Relaxed structures: amorphous Fe45B31Co14C10

A learned potential made each cell by melting and quenching, and DFT then relaxed it at 0 K.

A cell of the glass, with its volume free (B30C10Co14Fe44), relaxed in r2SCAN:
98
Lattice="9.5684 0 0 0 9.5684 0 0 0 9.5684" pbc="T T T"
Fe 7.248 0.908 0.052
Fe 5.018 1.961 0.124
B 2.414 4.349 0.155
Fe 4.483 4.499 0.22
Fe 9.191 5.889 0.203
Fe 8.134 8.046 0.197
B 1.842 0.459 0.71
Fe 2.787 2.406 0.883
Fe 1.927 6.196 1.069
Fe 5.901 8.32 1.106
Co 6.657 3.439 1.235
Co 0.72 3.84 1.219
Fe 6.841 5.859 1.274
Fe 9.365 0.098 1.385
Fe 3.937 0.185 1.367
C 8.365 4.289 1.393
B 0.829 1.831 1.546
B 0.205 7.611 1.504
Fe 4.246 6.635 1.647
B 4.743 2.938 1.921
B 7.433 9.509 1.906
Fe 2.111 8.392 2.077
B 5.291 4.716 2.25
Fe 3.16 4.339 2.31
B 2.209 0.955 2.435
Fe 5.947 1.243 2.536
C 1.33 5.061 2.543
Fe 8.407 2.397 2.572
Fe 8.041 7.631 2.749
B 5.909 7.111 2.94
B 0.448 0.968 3.183
Fe 9.117 4.682 3.213
B 0.242 8.796 3.245
B 6.36 8.822 3.206
Co 1.392 2.733 3.277
B 2.839 6.803 3.283
Fe 0.765 6.856 3.367
Fe 3.712 1.763 3.569
Fe 4.299 8.381 3.599
Fe 6.935 5.376 3.668
Co 5.626 3.388 3.8
Fe 8.05 0.341 3.965
Co 4.493 5.803 3.963
C 8.528 6.423 4.155
C 6.826 1.957 4.327
B 3.631 3.94 4.274
Fe 1.943 5.017 4.315
Fe 1.995 9.438 4.377
C 3.835 0.263 4.835
B 0.388 3.673 4.898
Fe 5.764 0.394 5.002
Fe 6.577 7.502 5.04
Fe 0.185 1.57 5.196
Co 7.923 3.366 5.157
Co 9.211 7.975 5.25
Fe 2.266 2.943 5.488
B 4.545 3.271 5.54
Fe 2.187 7.037 5.515
B 6.078 2.431 5.707
Fe 9.24 5.523 5.66
B 4.552 6.728 5.664
C 8.707 0.148 5.871
Fe 6.207 5.012 6.008
Co 3.597 4.948 6.207
Fe 3.706 1.493 6.319
Fe 3.993 8.64 6.323
B 1.57 4.845 6.36
C 5.897 8.872 6.572
Co 0.267 3.381 6.945
B 1.473 1.651 6.97
B 8.082 4.436 7.015
B 0.663 7.187 7.046
Co 0.587 9.379 7.07
B 3.651 6.824 7.188
Co 7.641 8.971 7.177
Fe 8.001 1.791 7.267
Fe 5.707 7.211 7.436
Co 5.078 3.327 7.506
B 2.223 7.978 7.473
Fe 8.225 6.702 7.55
Co 5.642 0.849 7.655
B 0.173 5.311 7.693
Co 2.585 3.258 7.916
B 4.51 5.448 7.975
C 3.971 1.97 8.161
Fe 2.151 5.838 8.15
Fe 2.732 0.489 8.367
Fe 6.627 4.957 8.443
B 8.971 0.059 8.713
B 6.613 2.822 8.816
B 0.923 4.16 8.815
Fe 0.591 1.745 8.98
Fe 8.466 3.616 9.072
C 6.806 6.909 9.059
Fe 3.663 7.907 9.134
Fe 1.059 8.24 9.223
B 5.3 6.452 9.341
C 5.345 0.117 9.459

A cell of the glass, with its volume free (B32C10Co14Fe46), relaxed in r2SCAN:
102
Lattice="9.7102 0 0 0 9.7102 0 0 0 9.7102" pbc="T T T"
Fe 1.648 2.534 0.239
C 6.136 7.185 0.274
B 8.747 8.539 0.315
Fe 4.066 7.473 0.419
Fe 3.36 4.419 0.51
Fe 7.374 5.655 0.545
B 0.942 8.204 0.509
B 9.319 2.26 0.593
Co 5.966 1.655 0.651
Fe 6.47 9.02 0.839
Co 0.064 4.311 0.885
B 4.921 3.336 1.013
Co 0.393 0.423 1.164
B 6.567 3.759 1.154
Fe 1.806 6.318 1.332
B 2.275 1.03 1.65
Fe 4.152 0.128 1.661
B 8.297 9.467 1.732
B 1.831 4.089 1.867
B 9.207 5.874 1.951
Co 5.828 7.034 2.115
Co 7.878 1.759 2.171
Fe 3.477 2.625 2.212
Co 9.484 7.839 2.191
Fe 2.195 8.658 2.338
B 5.9 2.688 2.45
Fe 5.299 4.727 2.526
B 3.17 5.064 2.522
B 3.769 6.673 2.45
C 5.636 8.891 2.524
B 7.634 6.448 2.566
Fe 0.695 2.437 2.712
Fe 7.931 4.22 2.657
B 0.386 4.641 3.007
Fe 5.663 0.919 3.413
Fe 9.347 0.188 3.495
Fe 7.327 8.425 3.57
Fe 1.819 6.691 3.804
Fe 4.48 8.153 3.833
Fe 2.642 1.024 3.869
Fe 2.265 3.974 3.906
C 7.69 0.882 3.971
Fe 8.978 6.165 4.037
B 9.549 8.059 4.301
Co 4.479 2.851 4.403
C 5.612 4.406 4.384
Fe 4.083 5.669 4.401
C 2.803 8.728 4.405
C 0.788 1.298 4.49
Fe 6.964 2.826 4.451
B 8.878 4.088 4.521
Fe 6.612 6.118 4.479
B 0.742 5.029 4.819
B 6.046 8.132 5.268
Fe 1.24 9.22 5.329
Fe 0.789 2.975 5.445
Fe 6.701 0.318 5.52
B 2.823 2.895 5.521
Fe 8.932 1.15 5.705
C 8.556 3.131 5.727
Fe 4.153 0.098 5.771
B 5.545 1.883 5.828
Co 3.057 7.499 5.904
Fe 0.673 6.95 6.068
Fe 8.078 7.677 6.057
Fe 2.289 5.003 6.223
Fe 5.318 4.255 6.289
C 4.003 5.868 6.284
Co 9.17 4.899 6.495
Co 5.605 6.792 6.645
Fe 3.955 2.321 6.982
Fe 7.192 2.57 6.976
B 6.26 8.651 6.972
B 2.019 3.16 7.139
B 2.401 8.943 7.224
Fe 1.613 1.13 7.289
B 7.798 9.59 7.259
B 9.185 0.936 7.619
Fe 7.133 5.293 7.683
B 9.025 6.561 7.717
B 3.627 0.518 7.873
Co 5.751 0.642 7.931
Co 4.252 8.337 7.902
Fe 0.095 8.704 7.944
Fe 9.69 2.97 7.959
Fe 3.993 5.669 8.112
B 3.245 3.667 8.322
Fe 1.906 7.318 8.423
Fe 1.444 4.861 8.518
Co 7.461 7.803 8.524
C 6.69 2.049 8.725
B 9.003 4.912 8.653
B 5.675 6.5 8.713
Fe 5.459 3.719 8.757
B 0.427 1.117 9.017
Fe 8.072 0.745 9.312
Co 7.837 3.325 9.434
Fe 2.345 9.578 9.441
B 4.563 9.638 9.414
Fe 3.8 1.925 9.472
C 2.806 6.048 9.467
Fe 9.467 6.655 9.663

A cell of the glass, with its volume free (B30C10Co14Fe44), relaxed in r2SCAN:
98
Lattice="9.6129 0 0 0 9.6129 0 0 0 9.6129" pbc="T T T"
B 4.886 8.202 0.08
Fe 6.259 2.363 0.23
Fe 0.847 4.904 0.164
B 4.163 5.639 0.271
B 0.471 7.262 0.287
Fe 2.964 4.003 0.371
B 0.013 2.828 0.467
B 3.301 8.619 0.713
Fe 2.432 1.084 0.751
B 8.591 4.238 0.782
Fe 2.39 6.688 0.832
Co 4.874 0.375 1.131
B 4.145 2.533 1.188
B 8.642 7.716 1.205
Fe 8.132 0.363 1.26
Fe 5.35 4.422 1.387
Fe 6.622 8.164 1.389
B 0.318 1.505 1.528
Fe 0.801 8.899 1.683
Fe 4.603 6.965 1.827
C 6.581 1.212 1.875
C 1.887 4.869 1.866
Fe 7.388 5.715 1.876
Fe 0.44 3.617 2.294
Fe 0.261 6.331 2.253
B 3.645 1.388 2.495
Fe 5.485 2.462 2.795
C 6.653 3.992 2.825
Fe 3.067 3.45 2.884
Fe 3.078 8.811 2.904
B 9.321 0.596 2.98
Co 1.709 1.322 3.116
Fe 2.598 6.047 3.211
C 1.397 7.576 3.223
Fe 7.852 2.184 3.296
Fe 8.313 8.195 3.31
Fe 6.232 0.107 3.518
C 8.645 6.312 3.749
C 4.148 7.13 3.742
Fe 5.235 4.949 3.783
Fe 6.116 7.141 3.789
Fe 7.93 4.615 4.037
C 9.338 3.26 4.176
B 0.026 1.619 4.333
B 1.225 2.877 4.32
Co 0.831 8.994 4.306
Fe 4.105 1.314 4.493
B 3.363 4.629 4.593
B 4.538 3.256 4.711
B 6.139 1.855 4.799
B 2.542 0.142 4.882
Fe 0.779 6.487 4.953
Fe 4.448 8.587 4.972
B 6.918 8.498 5.17
Fe 8.13 0.689 5.363
B 6.502 5.401 5.387
Co 7.92 6.731 5.43
C 2.094 5.03 5.488
Co 3.404 6.476 5.481
Co 2.698 3.127 5.711
Fe 7.418 3.129 5.973
Fe 0.33 4.058 6.014
Co 1.032 1.113 6.203
Fe 5.886 0.341 6.275
Fe 4.815 4.732 6.299
B 3.131 1.039 6.363
Fe 9.522 8.25 6.401
Fe 2.213 8.516 6.552
Fe 5.051 2.43 6.671
Fe 5.788 7.335 6.702
C 3.977 7.8 6.682
B 9.051 6.092 6.942
B 7.546 8.832 6.897
B 9.15 2.126 7.045
B 9.024 0.368 7.244
Co 7.099 5.251 7.308
Co 2.406 5.02 7.365
B 7.681 7.2 7.635
B 3.463 3.44 7.685
B 0.379 4.941 7.837
Fe 7.386 1.396 7.907
B 2.288 0.855 8.002
B 6.657 3.392 7.954
Co 1.004 6.828 8.026
Fe 4.056 9.344 7.959
Fe 1.435 2.931 8.119
C 5.524 1.017 8.281
Fe 3.634 6.847 8.308
Fe 8.664 3.523 8.432
Co 5.006 4.291 8.591
Co 6.378 8.943 8.646
Co 3.998 1.985 8.842
Fe 8.767 8.565 8.842
Fe 0.309 1.076 8.999
Co 1.812 8.732 9.011
Fe 6.017 6.475 9.23
Fe 8.449 6.084 9.294
B 7.016 4.468 9.435

A cell of the glass, with its volume free (B32C10Co14Fe46), relaxed in r2SCAN:
102
Lattice="9.6739 0 0 0 9.6739 0 0 0 9.6739" pbc="T T T"
B 6.889 6.773 0.181
B 2.264 0.308 0.278
B 9.406 4.611 0.425
Fe 8.046 2.52 0.544
Fe 4.194 3.978 0.495
Fe 4.823 7.649 0.462
C 0.215 2.957 0.562
B 6.883 8.496 0.679
C 3.745 9.352 0.73
B 8.278 0.171 0.756
Fe 1.778 3.936 0.893
C 4.925 5.771 0.913
Co 2.941 6.137 0.934
Fe 0.613 8.409 0.912
Co 6.627 4.786 1.049
Fe 5.718 2.212 1.232
Fe 8.646 6.375 1.35
Fe 0.702 1.237 1.445
Fe 3.383 1.589 1.527
B 0.882 5.72 1.575
Fe 5.363 9.493 1.921
Fe 2.718 8.791 2.25
C 3.205 3.702 2.271
Fe 9.304 3.815 2.328
Fe 6.332 7.005 2.312
Fe 8.332 8.614 2.338
Co 7.57 1.22 2.48
B 4.47 2.946 2.836
B 7.737 5.253 2.813
B 2.973 6.862 2.786
B 0.573 9.375 2.947
Fe 4.577 5.328 2.969
B 1.919 0.862 3.1
Fe 2.075 5.07 3.071
B 4.54 7.882 3.15
Fe 6.505 3.541 3.158
B 9.61 5.567 3.244
B 5.673 1.559 3.327
Co 0.89 7.355 3.284
C 8.295 2.667 3.396
Fe 2.424 2.657 3.818
Fe 3.916 0.566 3.923
Co 0.074 1.563 3.895
Fe 6.515 9.177 4.011
B 0.773 3.94 4.098
Fe 8.133 6.857 4.076
B 6.535 5.418 4.173
Fe 8.422 4.313 4.588
Co 5.614 7.145 4.709
Co 9.03 8.961 4.727
Fe 1.706 9.282 4.688
Fe 3.107 7.091 4.821
Fe 7.412 1.958 4.949
Fe 4.752 2.898 4.96
B 5.607 1.043 5.073
Co 0.767 5.751 5.162
C 0.785 7.684 5.281
B 6.542 3.97 5.387
Fe 2.668 4.331 5.51
C 3.324 9.37 5.494
C 9.029 1.002 5.574
B 7.262 7.984 5.649
Fe 4.809 5.212 5.771
Fe 0.542 3.182 5.925
Fe 5.012 9.113 6.167
Fe 7.173 5.909 6.314
Fe 3.071 1.473 6.425
B 9.151 4.972 6.646
B 4.739 7.058 6.588
Fe 7.603 0.083 6.758
Co 0.481 9.625 6.834
Co 7.85 3.499 6.886
Fe 9.627 7.072 6.947
Fe 2.602 8.371 6.883
Fe 5.753 1.835 6.995
B 9.061 1.791 6.982
B 6.005 4.223 7.085
B 1.167 5.019 7.103
C 7.83 7.712 7.084
B 2.05 3.303 7.279
Fe 2.931 6.04 7.438
B 1.142 1.787 7.474
Fe 4.044 3.638 7.567
C 5.869 0.092 7.714
B 4.157 7.626 8.105
B 1.958 0.263 8.18
B 7.754 2.008 8.162
Fe 6.238 7.937 8.179
Co 0.269 3.617 8.388
B 0.861 8.309 8.362
Fe 5.296 5.714 8.497
Fe 4.175 0.271 8.593
Fe 7.972 5.408 8.617
B 2.437 4.422 8.742
Co 6.267 3.303 8.806
Fe 9.444 0.972 8.932
Fe 2.431 2.189 9.015
Fe 8.531 8.187 8.955
B 4.588 2.215 9.082
Fe 0.926 6.133 9.093
Co 6.684 0.65 9.274
Co 2.601 8.099 9.284
